Relaxed point defects in Rb3Sb7Ga10 (I41md)

Each is one defect in a periodic cell, named by the atoms that it adds and removes. Nearby atoms may have rearranged, and its site needn't be the most stable one. Unless it was free, the lattice is the bulk crystal's, which may come from another functional.

One interstitial Rb atom (Ga40Rb13Sb28, charge +1), relaxed in r2SCAN+rVV10:
81
Lattice="11.6599 0 0 0 -11.6599 0 0 0 -16.4907" pbc="T T T"
Ga 1.206 -5.84 -16.334
Ga 10.365 -5.846 -16.322
Rb 6.107 -5.866 -16.085
Ga 3.374 -9.554 -15.56
Ga 3.381 -2.133 -15.561
Ga 8.206 -9.574 -15.503
Ga 8.21 -2.114 -15.503
Ga 2.21 -0.01 -15.098
Ga 9.393 -0.017 -14.997
Rb 11.646 -8.743 -14.458
Rb 11.639 -2.957 -14.463
Ga 9.493 -5.851 -13.992
Ga 2.167 -5.838 -14.04
Sb 3.609 -8.031 -13.383
Sb 3.62 -3.664 -13.381
Sb 8.088 -8.066 -13.307
Sb 8.084 -3.634 -13.308
Sb 1.499 -0.018 -12.548
Sb 10.235 -0.022 -12.432
Sb 0.016 -5.849 -12.344
Ga 5.842 -7.107 -12.245
Ga 5.855 -4.612 -12.244
Rb 5.913 -11.603 -11.965
Ga 2.144 -9.243 -11.463
Ga 2.155 -2.477 -11.469
Ga 9.584 -9.278 -11.376
Ga 9.585 -2.415 -11.379
Ga 0.019 -8.086 -10.875
Ga 0.025 -3.615 -10.87
Rb 2.948 -5.851 -10.34
Rb 8.757 -5.857 -10.311
Ga 5.88 -7.974 -9.92
Ga 5.907 -3.731 -9.924
Sb 3.713 -9.38 -9.255
Sb 3.743 -2.324 -9.267
Sb 8.022 -9.448 -9.195
Sb 8.031 -2.247 -9.191
Rb 1.231 -0.068 -9.132
Sb 11.636 -7.314 -8.295
Sb 11.649 -4.387 -8.293
Sb 5.845 -5.849 -8.222
Ga 4.563 -0.024 -8.096
Ga 7.029 -0.013 -8.039
Rb 10.434 -11.646 -7.323
Ga 2.402 -7.948 -7.311
Ga 2.406 -3.746 -7.312
Ga 9.222 -7.953 -7.236
Ga 9.225 -3.742 -7.238
Ga 3.586 -5.851 -6.788
Ga 8.046 -5.844 -6.726
Rb 5.768 -8.766 -6.182
Rb 5.78 -2.928 -6.179
Ga 3.56 -0.021 -5.799
Ga 7.804 -0.005 -5.633
Sb 2.138 -9.474 -5.131
Sb 2.149 -2.225 -5.131
Sb 9.296 -9.435 -4.985
Sb 9.302 -2.249 -5.004
Sb 4.299 -5.856 -4.201
Sb 7.206 -5.844 -4.162
Sb 5.685 -0.016 -4.058
Ga 11.58 -10.427 -3.967
Ga 11.573 -1.279 -3.972
Rb 11.589 -5.759 -3.643
Ga 3.635 -8.26 -3.182
Ga 3.642 -3.437 -3.185
Ga 7.823 -8.229 -3.079
Ga 7.823 -3.465 -3.089
Ga 5.734 -9.434 -2.605
Ga 5.729 -2.26 -2.614
Rb 2.806 -0.02 -2.096
Rb 8.672 -0.014 -2.046
Ga 11.612 -9.505 -1.657
Ga 11.597 -2.19 -1.657
Sb 2.138 -8.07 -0.983
Sb 9.416 -8.077 -0.95
Sb 2.14 -3.622 -0.985
Sb 9.4 -3.609 -0.948
Sb 5.791 -10.222 -0.04
Sb 5.787 -1.472 -0.045
Sb 11.601 -0.016 0.001

One interstitial Ga atom (Ga41Rb12Sb28, charge +1), loosely relaxed in r2SCAN+rVV10:
81
Lattice="11.6599 0 0 0 -11.6599 0 0 0 -16.4907" pbc="T T T"
Sb 11.639 -0.004 -16.458
Ga 1.226 -5.826 -16.327
Ga 10.382 -5.833 -16.317
Rb 5.867 -5.851 -15.984
Ga 8.222 -9.556 -15.506
Ga 3.402 -9.538 -15.537
Ga 3.409 -2.118 -15.541
Ga 8.224 -2.102 -15.503
Ga 2.246 -11.658 -15.059
Ga 9.4 -0.002 -15.009
Rb 11.657 -8.727 -14.436
Rb 11.646 -2.941 -14.435
Ga 2.163 -5.822 -14.022
Ga 9.483 -5.835 -13.999
Sb 3.603 -8.017 -13.356
Sb 3.607 -3.64 -13.353
Sb 8.074 -8.044 -13.319
Sb 8.061 -3.628 -13.32
Sb 1.485 -0.002 -12.515
Sb 10.208 -0.009 -12.449
Sb 0.004 -5.834 -12.346
Ga 5.832 -7.094 -12.214
Ga 5.836 -4.589 -12.206
Rb 5.822 -11.634 -11.922
Ga 9.569 -9.256 -11.392
Ga 2.121 -9.239 -11.439
Ga 2.123 -2.438 -11.44
Ga 9.563 -2.41 -11.399
Ga 0.005 -8.065 -10.882
Ga 0.008 -3.604 -10.879
Rb 2.937 -5.828 -10.328
Rb 8.73 -5.835 -10.325
Ga 5.842 -7.998 -9.9
Ga 5.856 -3.667 -9.899
Sb 3.636 -9.401 -9.227
Sb 8.035 -9.434 -9.206
Sb 3.651 -2.247 -9.236
Sb 8.036 -2.228 -9.208
Rb 0.531 -0.009 -9.062
Sb 11.645 -7.287 -8.305
Sb 11.652 -4.376 -8.302
Sb 5.823 -5.829 -8.227
Ga 7.052 -11.657 -8.119
Ga 4.554 0 -8.101
Ga 2.399 -7.918 -7.293
Ga 9.234 -7.919 -7.291
Ga 2.398 -3.725 -7.293
Ga 9.231 -3.737 -7.294
Ga 3.592 -5.826 -6.763
Ga 8.044 -5.826 -6.754
Rb 5.802 -8.758 -6.208
Rb 5.808 -2.902 -6.207
Ga 10.787 -0.001 -6.149
Ga 7.953 -11.648 -5.803
Ga 3.628 -0.002 -5.789
Sb 2.209 -9.459 -5.11
Sb 9.38 -2.274 -5.057
Sb 2.221 -2.205 -5.101
Sb 9.384 -9.381 -5.049
Sb 4.359 -5.84 -4.186
Sb 7.265 -5.827 -4.174
Sb 5.812 -11.657 -4.107
Ga 0.003 -10.36 -3.901
Ga 11.657 -1.323 -3.906
Rb 0.004 -5.819 -3.648
Ga 3.699 -8.251 -3.177
Ga 3.695 -3.418 -3.172
Ga 7.867 -8.227 -3.079
Ga 7.852 -3.441 -3.084
Ga 5.791 -9.445 -2.618
Ga 5.769 -2.214 -2.63
Rb 2.894 -0.005 -2.077
Rb 8.733 -0.001 -2.072
Ga 11.651 -9.493 -1.581
Ga 11.627 -2.18 -1.582
Sb 2.185 -8.053 -0.977
Sb 2.175 -3.608 -0.973
Sb 9.45 -8.064 -0.948
Sb 9.424 -3.597 -0.945
Sb 5.814 -1.455 -0.05
Sb 5.818 -10.206 -0.043

One interstitial Ga atom (Ga41Rb12Sb28, charge +3), relaxed in r2SCAN+rVV10:
81
Lattice="11.6599 0 0 0 -11.6599 0 0 0 -16.4907" pbc="T T T"
Sb 0.002 -0.01 -16.451
Ga 1.241 -5.831 -16.328
Ga 10.398 -5.837 -16.328
Rb 5.877 -5.849 -16.008
Ga 3.405 -9.569 -15.511
Ga 8.249 -9.578 -15.512
Ga 3.411 -2.112 -15.516
Ga 8.252 -2.105 -15.514
Ga 2.227 -0.009 -14.98
Ga 9.437 -0.015 -14.986
Rb 0.002 -8.734 -14.444
Rb 11.654 -2.945 -14.447
Ga 2.17 -5.826 -14.025
Ga 9.479 -5.844 -14.026
Sb 3.597 -8.027 -13.346
Sb 8.068 -8.048 -13.339
Sb 3.599 -3.642 -13.337
Sb 8.052 -3.642 -13.341
Rb 5.768 -11.613 -12.726
Sb 11.657 -5.838 -12.368
Sb 1.452 -0.014 -12.407
Sb 10.203 -0.019 -12.408
Ga 5.829 -7.103 -12.231
Ga 5.832 -4.602 -12.23
Ga 2.089 -9.251 -11.438
Ga 9.58 -9.25 -11.434
Ga 2.09 -2.443 -11.432
Ga 9.565 -2.436 -11.436
Ga 11.658 -8.055 -10.9
Ga 0 -3.628 -10.89
Rb 2.927 -5.845 -10.362
Rb 8.732 -5.848 -10.362
Ga 5.831 -7.996 -9.916
Ga 5.84 -3.703 -9.916
Sb 3.585 -9.327 -9.225
Sb 8.074 -9.341 -9.222
Sb 3.595 -2.357 -9.225
Sb 8.067 -2.355 -9.213
Ga 7.115 -0.013 -8.668
Ga 4.478 -0.014 -8.606
Sb 11.652 -7.297 -8.317
Sb 0 -4.403 -8.315
Sb 5.833 -5.845 -8.248
Rb 0.003 -0.097 -8.105
Ga 2.387 -7.905 -7.252
Ga 2.379 -3.783 -7.253
Ga 9.274 -7.905 -7.249
Ga 9.272 -3.775 -7.242
Ga 3.616 -5.845 -6.746
Ga 8.045 -5.836 -6.733
Ga 5.846 -11.653 -6.563
Rb 5.835 -8.536 -6.09
Rb 5.824 -3.129 -6.107
Ga 8.167 -11.652 -5.675
Ga 3.491 -0.018 -5.716
Sb 2.201 -9.436 -5.083
Sb 9.464 -9.422 -5.069
Sb 2.203 -2.254 -5.086
Sb 9.456 -2.239 -5.082
Sb 4.353 -5.84 -4.142
Sb 7.298 -5.838 -4.135
Ga 0.006 -10.421 -3.92
Ga 11.657 -1.265 -3.929
Sb 5.826 -0.007 -3.927
Rb 11.643 -5.817 -3.545
Ga 3.695 -8.243 -3.128
Ga 7.966 -8.247 -3.12
Ga 3.698 -3.429 -3.13
Ga 7.958 -3.434 -3.128
Ga 5.832 -9.339 -2.578
Ga 5.825 -2.338 -2.583
Rb 2.867 -0.011 -2.015
Rb 8.789 -0.003 -2.01
Ga 0.012 -9.498 -1.613
Ga 11.655 -2.183 -1.618
Sb 2.193 -3.604 -0.951
Sb 9.457 -3.597 -0.952
Sb 2.195 -8.073 -0.944
Sb 9.473 -8.076 -0.946
Sb 5.832 -10.208 -0.044
Sb 5.826 -1.47 -0.042

One interstitial Ga atom (Ga41Rb12Sb28, charge -1), relaxed in r2SCAN+rVV10:
81
Lattice="11.6599 0 0 0 -11.6599 0 0 0 -16.4907" pbc="T T T"
Ga 10.39 -5.854 -16.314
Ga 1.244 -5.846 -16.312
Rb 5.847 -5.851 -16.017
Ga 3.404 -9.58 -15.524
Ga 8.228 -9.581 -15.526
Ga 3.409 -2.125 -15.544
Ga 8.229 -2.122 -15.545
Ga 2.216 -0.021 -15.016
Ga 9.42 -0.025 -15.025
Rb 11.657 -8.755 -14.454
Rb 11.649 -2.954 -14.47
Ga 9.478 -5.855 -14.006
Ga 2.161 -5.834 -14.003
Sb 3.618 -3.654 -13.365
Sb 8.02 -3.663 -13.375
Sb 8.058 -8.055 -13.34
Sb 3.589 -8.043 -13.343
Sb 10.189 -0.012 -12.453
Sb 1.438 -0.007 -12.45
Sb 11.649 -5.869 -12.347
Ga 5.819 -7.117 -12.21
Ga 5.824 -4.63 -12.22
Rb 5.762 -0.047 -11.854
Ga 2.125 -2.426 -11.469
Ga 9.521 -2.426 -11.483
Ga 2.098 -9.275 -11.423
Ga 9.533 -9.273 -11.415
Ga 11.651 -3.555 -11.021
Ga 11.645 -8.127 -10.898
Rb 2.834 -5.826 -10.263
Rb 8.803 -5.819 -10.263
Ga 5.808 -8.021 -9.905
Ga 5.829 -3.706 -9.924
Sb 3.647 -2.293 -9.25
Sb 7.987 -2.267 -9.262
Sb 3.637 -9.482 -9.245
Sb 7.983 -9.48 -9.244
Sb 11.636 -3.06 -8.457
Sb 11.658 -7.424 -8.333
Sb 5.817 -5.849 -8.241
Ga 4.553 -0.059 -8.094
Ga 7.06 -0.048 -8.088
Rb 0.027 -11.101 -7.872
Ga 2.38 -8.039 -7.314
Ga 9.273 -8.039 -7.316
Ga 2.31 -3.75 -7.273
Ga 9.274 -3.711 -7.295
Ga 3.518 -5.9 -6.795
Ga 8.129 -5.885 -6.794
Ga 11.565 -5.244 -6.696
Rb 5.819 -8.791 -6.225
Rb 5.818 -2.932 -6.225
Ga 3.645 -0.037 -5.772
Ga 7.991 -0.028 -5.772
Sb 2.238 -9.492 -5.071
Sb 9.403 -9.494 -5.076
Sb 2.255 -2.235 -5.075
Sb 9.392 -2.226 -5.078
Sb 4.365 -5.856 -4.218
Sb 7.292 -5.844 -4.218
Sb 5.821 -0.025 -4.111
Ga 11.654 -10.444 -3.971
Ga 11.65 -1.292 -4.004
Rb 11.649 -5.981 -3.291
Ga 3.73 -8.254 -3.159
Ga 7.917 -8.258 -3.161
Ga 3.729 -3.447 -3.159
Ga 7.921 -3.447 -3.156
Ga 5.827 -9.452 -2.639
Ga 5.82 -2.26 -2.643
Rb 2.889 -0.032 -2.091
Rb 8.751 -0.026 -2.092
Ga 0.002 -9.514 -1.66
Ga 11.65 -2.196 -1.679
Sb 2.202 -8.082 -0.961
Sb 9.447 -8.084 -0.97
Sb 2.196 -3.628 -0.975
Sb 9.447 -3.619 -0.971
Sb 5.82 -10.222 -0.064
Sb 5.814 -1.468 -0.074
Sb 11.65 -0.024 0.001

One interstitial Ga atom (Ga41Rb12Sb28, charge -3), relaxed in r2SCAN+rVV10:
81
Lattice="11.6599 0 0 0 -11.6599 0 0 0 -16.4907" pbc="T T T"
Sb 0.002 -11.601 -16.468
Ga 1.205 -5.761 -16.273
Ga 10.373 -5.783 -16.343
Ga 8.257 -9.512 -15.498
Ga 3.404 -2.065 -15.503
Ga 8.223 -2.064 -15.513
Ga 3.439 -9.521 -15.449
Ga 2.236 -11.618 -14.975
Ga 9.41 -11.629 -15.01
Rb 0.001 -8.691 -14.403
Rb 11.636 -2.889 -14.436
Ga 2.167 -5.763 -13.989
Ga 9.472 -5.799 -14.019
Sb 3.601 -7.955 -13.305
Sb 8.064 -7.994 -13.317
Sb 3.598 -3.584 -13.309
Sb 8.031 -3.604 -13.332
Sb 1.462 -11.62 -12.403
Sb 10.158 -11.634 -12.445
Sb 11.649 -5.793 -12.326
Ga 5.843 -7.043 -12.184
Ga 5.822 -4.556 -12.185
Rb 5.829 -11.621 -11.861
Ga 2.129 -9.205 -11.367
Ga 9.566 -9.207 -11.412
Ga 2.115 -2.393 -11.385
Ga 9.516 -2.406 -11.427
Ga 11.651 -3.56 -10.875
Ga 0.004 -8.034 -10.84
Rb 2.922 -5.821 -10.254
Rb 8.73 -5.809 -10.278
Ga 5.88 -7.963 -9.879
Ga 5.811 -3.684 -9.855
Sb 3.723 -9.401 -9.232
Sb 8.067 -9.421 -9.216
Sb 3.625 -2.249 -9.189
Sb 7.99 -2.236 -9.21
Rb 11.255 -0.433 -8.82
Sb 0.063 -7.256 -8.262
Sb 0.008 -4.333 -8.298
Sb 5.817 -5.817 -8.154
Ga 7.085 -11.64 -8.096
Ga 4.614 -0.002 -8.119
Ga 9.332 -7.929 -7.297
Ga 9.257 -3.682 -7.277
Ga 2.545 -8.039 -7.245
Ga 2.39 -3.743 -7.23
Ga 8.156 -5.808 -6.771
Ga 3.56 -5.854 -6.599
Sb 1.147 -10.28 -6.294
Rb 6.194 -8.571 -6.149
Rb 5.838 -2.934 -6.108
Ga 3.581 -0.007 -5.903
Ga 7.965 -11.608 -5.781
Ga 3.258 -9.177 -5.055
Sb 2.171 -2.192 -5.073
Sb 9.381 -2.107 -5.106
Sb 9.388 -9.461 -5.04
Sb 8.563 -5.78 -4.176
Sb 5.756 -11.56 -4.106
Sb 4.497 -5.751 -4.098
Rb 0.651 -6.015 -3.968
Ga 11.616 -10.374 -3.937
Ga 11.601 -1.225 -3.928
Ga 3.625 -3.433 -3.17
Ga 7.873 -3.43 -3.185
Ga 7.958 -8.138 -3.138
Ga 3.753 -8.024 -2.962
Ga 5.732 -2.206 -2.652
Ga 5.838 -9.297 -2.564
Rb 2.871 -11.567 -2.116
Rb 8.72 -11.625 -2.086
Ga 0.093 -9.399 -1.641
Ga 11.641 -2.149 -1.625
Sb 9.415 -3.523 -0.95
Sb 9.505 -8.062 -0.944
Sb 2.176 -3.56 -0.924
Sb 2.229 -7.985 -0.818
Rb 6.128 -5.867 -0.561
Sb 5.805 -1.423 -0.056
Sb 5.843 -10.159 -0.013

One interstitial Ga atom (Ga41Rb12Sb28, charge +2, atomic moments summing to 0.5 μB), relaxed in r2SCAN+rVV10:
81
Lattice="11.6599 0 0 0 -11.6599 0 0 0 -16.4907" pbc="T T T"
Sb -0.001 -0.01 -16.455
Ga 1.242 -5.838 -16.333
Ga 10.398 -5.846 -16.336
Rb 5.899 -5.869 -16.032
Ga 3.403 -9.572 -15.517
Ga 8.241 -9.581 -15.521
Ga 3.408 -2.111 -15.515
Ga 8.248 -2.112 -15.514
Ga 2.223 -0.009 -14.98
Ga 9.432 -0.018 -14.99
Rb 11.655 -2.954 -14.451
Rb -0.001 -8.747 -14.444
Ga 9.482 -5.86 -14.03
Ga 2.171 -5.837 -14.03
Sb 8.065 -8.06 -13.339
Sb 3.595 -8.037 -13.346
Sb 3.6 -3.652 -13.347
Sb 8.061 -3.654 -13.348
Rb 5.765 -11.559 -12.627
Sb 11.659 -5.858 -12.37
Sb 1.45 -0.021 -12.408
Sb 10.2 -0.027 -12.412
Ga 5.827 -7.111 -12.222
Ga 5.834 -4.609 -12.242
Ga 2.094 -9.261 -11.426
Ga 9.569 -9.263 -11.424
Ga 2.083 -2.458 -11.446
Ga 9.575 -2.451 -11.446
Ga 11.656 -8.079 -10.9
Ga 0.001 -3.64 -10.904
Rb 2.925 -5.859 -10.358
Rb 8.733 -5.871 -10.359
Ga 5.828 -8.008 -9.9
Ga 5.841 -3.698 -9.933
Sb 3.584 -2.368 -9.252
Sb 3.594 -9.365 -9.22
Sb 8.055 -9.381 -9.222
Sb 8.079 -2.368 -9.242
Ga 7.094 -0.063 -8.62
Ga 4.453 -0.058 -8.506
Sb 11.648 -7.308 -8.316
Sb 5.831 -5.825 -8.254
Sb -0.001 -4.409 -8.328
Rb 0.023 -0.08 -7.969
Ga 2.395 -7.915 -7.256
Ga 9.256 -7.928 -7.254
Ga 2.374 -3.771 -7.265
Ga 9.278 -3.774 -7.256
Ga 3.602 -5.828 -6.751
Ga 8.054 -5.828 -6.74
Ga 5.873 -11.313 -6.548
Rb 5.838 -3.022 -6.146
Rb 5.818 -8.345 -6.008
Ga 3.526 -0.042 -5.747
Ga 8.156 -0.048 -5.705
Sb 2.218 -9.457 -5.089
Sb 9.44 -9.459 -5.08
Sb 2.201 -2.266 -5.08
Sb 9.48 -2.268 -5.075
Sb 4.353 -5.816 -4.14
Sb 7.306 -5.82 -4.132
Ga 0.005 -10.415 -3.946
Ga 0.005 -1.262 -3.933
Sb 5.826 -0.023 -3.937
Rb 11.655 -5.806 -3.579
Ga 7.952 -8.257 -3.129
Ga 3.705 -8.24 -3.133
Ga 3.702 -3.424 -3.127
Ga 7.957 -3.431 -3.126
Ga 5.827 -9.369 -2.589
Ga 5.825 -2.333 -2.579
Rb 2.868 -0.012 -2.028
Rb 8.786 -0.01 -2.024
Ga 0.009 -9.505 -1.631
Ga 11.657 -2.182 -1.622
Sb 2.191 -8.078 -0.952
Sb 9.47 -8.082 -0.958
Sb 9.461 -3.598 -0.952
Sb 2.191 -3.606 -0.949
Sb 5.826 -10.211 -0.047
Sb 5.824 -1.479 -0.039

One interstitial Sb atom (Ga40Rb12Sb29, charge +1), relaxed in r2SCAN+rVV10:
81
Lattice="11.6599 0 0 0 -11.6599 0 0 0 -16.4907" pbc="T T T"
Ga 1.19 -5.834 -16.395
Ga 10.354 -5.835 -16.4
Rb 6.137 -5.869 -16.209
Ga 3.476 -9.416 -15.713
Ga 3.477 -2.262 -15.729
Ga 8.223 -9.545 -15.604
Ga 8.222 -2.127 -15.591
Ga 9.382 -0.008 -15.117
Sb 2.258 -0.01 -15.031
Rb 11.615 -8.786 -14.47
Rb 11.606 -2.895 -14.475
Ga 2.101 -5.826 -14.086
Ga 9.437 -5.844 -14.095
Sb 3.516 -8.048 -13.418
Sb 7.997 -8.027 -13.422
Sb 7.993 -3.657 -13.419
Sb 3.531 -3.627 -13.427
Sb 10.033 -11.655 -12.513
Ga 3.188 -11.632 -12.469
Sb 11.601 -5.839 -12.438
Ga 5.754 -7.103 -12.287
Ga 5.761 -4.59 -12.283
Rb 6.477 -0.001 -11.947
Ga 9.472 -9.227 -11.48
Ga 9.475 -2.423 -11.478
Ga 2.068 -9.264 -11.421
Ga 2.078 -2.429 -11.44
Sb 0.804 -0.026 -11.105
Ga 11.593 -8.066 -10.957
Ga 11.602 -3.604 -10.958
Rb 2.873 -5.831 -10.387
Rb 8.673 -5.83 -10.393
Ga 5.784 -7.997 -9.96
Ga 5.796 -3.668 -9.966
Sb 3.599 -9.392 -9.252
Sb 7.993 -9.405 -9.26
Sb 3.605 -2.256 -9.268
Sb 7.993 -2.257 -9.262
Sb 11.612 -7.281 -8.376
Sb 11.621 -4.37 -8.375
Sb 5.788 -5.826 -8.302
Ga 7.045 -11.657 -8.163
Ga 4.54 -0.001 -8.194
Rb 11.478 -11.652 -7.552
Ga 2.366 -7.913 -7.34
Ga 9.213 -7.917 -7.338
Ga 2.37 -3.733 -7.347
Ga 9.208 -3.739 -7.339
Ga 3.563 -5.828 -6.83
Ga 8.013 -5.826 -6.824
Rb 5.786 -8.755 -6.284
Rb 5.793 -2.9 -6.288
Ga 7.964 -11.647 -5.856
Ga 3.619 -0.001 -5.879
Sb 2.195 -9.456 -5.172
Sb 9.391 -9.451 -5.157
Sb 2.204 -2.204 -5.173
Sb 9.39 -2.197 -5.166
Sb 4.345 -5.838 -4.262
Sb 5.791 -11.658 -4.206
Sb 7.244 -5.83 -4.25
Ga 11.625 -1.26 -4.05
Ga 11.631 -10.412 -4.049
Rb 11.476 -5.697 -3.956
Ga 3.697 -8.244 -3.253
Ga 3.701 -3.421 -3.257
Ga 7.899 -8.243 -3.231
Ga 7.896 -3.422 -3.239
Ga 5.799 -9.432 -2.733
Ga 5.796 -2.227 -2.745
Rb 8.722 -11.657 -2.202
Rb 2.866 -0.007 -2.205
Ga 11.636 -9.46 -1.758
Ga 11.611 -2.207 -1.758
Sb 9.439 -8.061 -1.052
Sb 2.142 -8.035 -1.088
Sb 2.129 -3.641 -1.101
Sb 9.416 -3.6 -1.048
Sb 5.845 -10.221 -0.17
Sb 5.839 -1.452 -0.176
Sb 11.583 -0.006 -0.136

One interstitial Sb atom (Ga40Rb12Sb29, charge +3), loosely relaxed in r2SCAN+rVV10:
81
Lattice="11.6599 0 0 0 -11.6599 0 0 0 -16.4907" pbc="T T T"
Sb 11.637 -0.005 -16.416
Ga 1.237 -5.828 -16.322
Ga 10.4 -5.834 -16.303
Rb 5.874 -5.849 -15.934
Ga 8.219 -9.56 -15.495
Ga 3.405 -9.539 -15.532
Ga 3.415 -2.121 -15.535
Ga 8.221 -2.098 -15.493
Ga 2.262 -0.001 -15.046
Ga 9.387 -0.002 -14.992
Rb 0.001 -8.722 -14.405
Rb 11.651 -2.944 -14.404
Ga 2.171 -5.823 -14.02
Ga 9.486 -5.834 -13.998
Sb 3.606 -8.015 -13.363
Sb 3.611 -3.642 -13.358
Sb 8.073 -8.038 -13.328
Sb 8.062 -3.631 -13.327
Sb 1.487 -0.003 -12.512
Sb 0.009 -5.834 -12.354
Sb 10.209 -0.008 -12.449
Ga 5.833 -7.093 -12.223
Ga 5.838 -4.591 -12.218
Rb 5.805 -11.619 -12.048
Ga 2.124 -2.438 -11.451
Ga 2.123 -9.24 -11.45
Ga 9.578 -9.25 -11.419
Ga 9.573 -2.414 -11.421
Ga 0.011 -8.064 -10.897
Ga 0.014 -3.606 -10.895
Rb 2.944 -5.826 -10.355
Rb 8.723 -5.836 -10.364
Ga 5.839 -8 -9.916
Ga 5.85 -3.666 -9.917
Sb 3.635 -9.401 -9.239
Sb 8.038 -9.43 -9.241
Sb 3.649 -2.249 -9.249
Sb 8.038 -2.233 -9.243
Rb 0.496 -0.001 -9.074
Sb 11.656 -7.277 -8.332
Sb 0.003 -4.38 -8.33
Ga 7.04 -11.658 -8.207
Sb 5.821 -5.829 -8.245
Ga 4.548 0 -8.134
Ga 9.239 -7.898 -7.367
Ga 9.235 -3.761 -7.372
Ga 2.404 -7.904 -7.322
Ga 2.404 -3.736 -7.324
Ga 3.602 -5.824 -6.768
Ga 8.04 -5.828 -6.774
Rb 5.794 -8.751 -6.236
Rb 5.798 -2.906 -6.232
Ga 7.878 -11.646 -5.869
Sb 10.803 -0.01 -5.944
Ga 3.645 0.001 -5.814
Sb 2.254 -9.441 -5.131
Sb 9.361 -9.286 -5.078
Sb 9.348 -2.383 -5.079
Sb 2.262 -2.217 -5.127
Sb 4.372 -5.836 -4.197
Sb 7.276 -5.832 -4.178
Sb 5.806 -11.654 -4.093
Ga 0.055 -10.168 -3.844
Ga 0.045 -1.52 -3.85
Rb 0.062 -5.819 -3.667
Ga 3.706 -8.236 -3.173
Ga 3.691 -3.427 -3.172
Ga 7.815 -8.209 -2.998
Ga 7.786 -3.468 -2.998
Ga 5.764 -9.466 -2.599
Ga 5.73 -2.192 -2.614
Rb 8.741 -0.003 -2.061
Rb 2.896 -0.005 -2.046
Ga 11.639 -9.481 -1.465
Ga 11.617 -2.192 -1.466
Sb 2.195 -8.052 -0.98
Sb 2.182 -3.612 -0.971
Sb 9.443 -8.053 -0.923
Sb 9.414 -3.611 -0.922
Sb 5.819 -10.209 -0.031
Sb 5.816 -1.452 -0.041

One interstitial Sb atom (Ga40Rb12Sb29, charge -1), relaxed in r2SCAN+rVV10:
81
Lattice="11.6599 0 0 0 -11.6599 0 0 0 -16.4907" pbc="T T T"
Sb 11.624 -11.635 -16.44
Ga 1.232 -5.822 -16.319
Ga 10.397 -5.836 -16.293
Rb 5.949 -5.825 -16.07
Ga 3.38 -2.102 -15.564
Ga 3.429 -9.533 -15.49
Ga 8.211 -9.526 -15.501
Ga 8.193 -2.072 -15.452
Ga 2.233 -11.639 -15.011
Ga 9.392 -11.63 -14.966
Rb 11.64 -8.709 -14.414
Rb 11.623 -2.903 -14.424
Ga 2.148 -5.778 -14.003
Ga 9.462 -5.83 -13.992
Sb 3.58 -7.982 -13.327
Sb 8.037 -8.017 -13.305
Sb 3.568 -3.572 -13.332
Sb 8.03 -3.638 -13.314
Sb 1.453 -11.612 -12.448
Sb 10.176 -11.627 -12.384
Sb 11.635 -5.797 -12.33
Ga 5.804 -7.045 -12.204
Ga 5.785 -4.552 -12.207
Rb 5.803 -11.536 -11.947
Ga 2.085 -9.192 -11.409
Ga 9.525 -9.204 -11.376
Ga 2.062 -2.385 -11.407
Ga 9.504 -2.374 -11.392
Ga 11.629 -8.021 -10.859
Ga 11.617 -3.554 -10.862
Rb 2.897 -5.769 -10.305
Rb 8.698 -5.755 -10.286
Ga 5.817 -7.906 -9.878
Ga 5.767 -3.583 -9.917
Sb 7.918 -2.14 -9.279
Sb 3.625 -9.331 -9.218
Sb 8.01 -9.322 -9.192
Sb 3.561 -2.183 -9.202
Rb 0.448 -11.376 -8.704
Sb 11.633 -7.216 -8.281
Sb 11.631 -4.327 -8.292
Ga 6.996 -11.539 -8.158
Sb 5.793 -5.74 -8.205
Ga 4.522 -11.602 -8.125
Ga 2.388 -7.887 -7.26
Ga 9.225 -7.8 -7.254
Ga 2.362 -3.671 -7.257
Ga 9.227 -3.649 -7.252
Ga 3.556 -5.775 -6.749
Ga 8.023 -5.719 -6.663
Rb 5.784 -8.683 -6.189
Rb 5.902 -2.836 -6.177
Sb 10.027 -1.33 -6.15
Ga 3.671 -11.655 -5.79
Ga 7.916 -11.448 -5.845
Sb 2.219 -9.492 -5.104
Sb 9.402 -9.325 -5.074
Sb 2.28 -2.165 -5.061
Sb 10.169 -3.646 -4.387
Sb 4.281 -5.824 -4.16
Sb 5.839 -11.632 -4.1
Sb 7.19 -5.826 -4.099
Ga 11.614 -10.341 -3.921
Ga 0.042 -1.227 -3.929
Rb 0.36 -6.546 -3.762
Ga 3.722 -3.415 -3.157
Ga 3.709 -8.252 -3.145
Ga 7.917 -8.213 -3.125
Ga 7.899 -3.475 -3.023
Ga 5.83 -9.398 -2.608
Ga 5.82 -2.209 -2.618
Rb 2.882 -11.653 -2.056
Rb 8.776 -0.045 -2.146
Ga 11.654 -9.475 -1.572
Ga 11.585 -2.202 -1.631
Sb 2.146 -3.614 -1.004
Sb 2.22 -8.06 -0.915
Sb 9.433 -8.051 -0.94
Sb 9.394 -3.598 -0.832
Sb 5.825 -10.143 -0.042
Sb 5.807 -1.44 -0.034
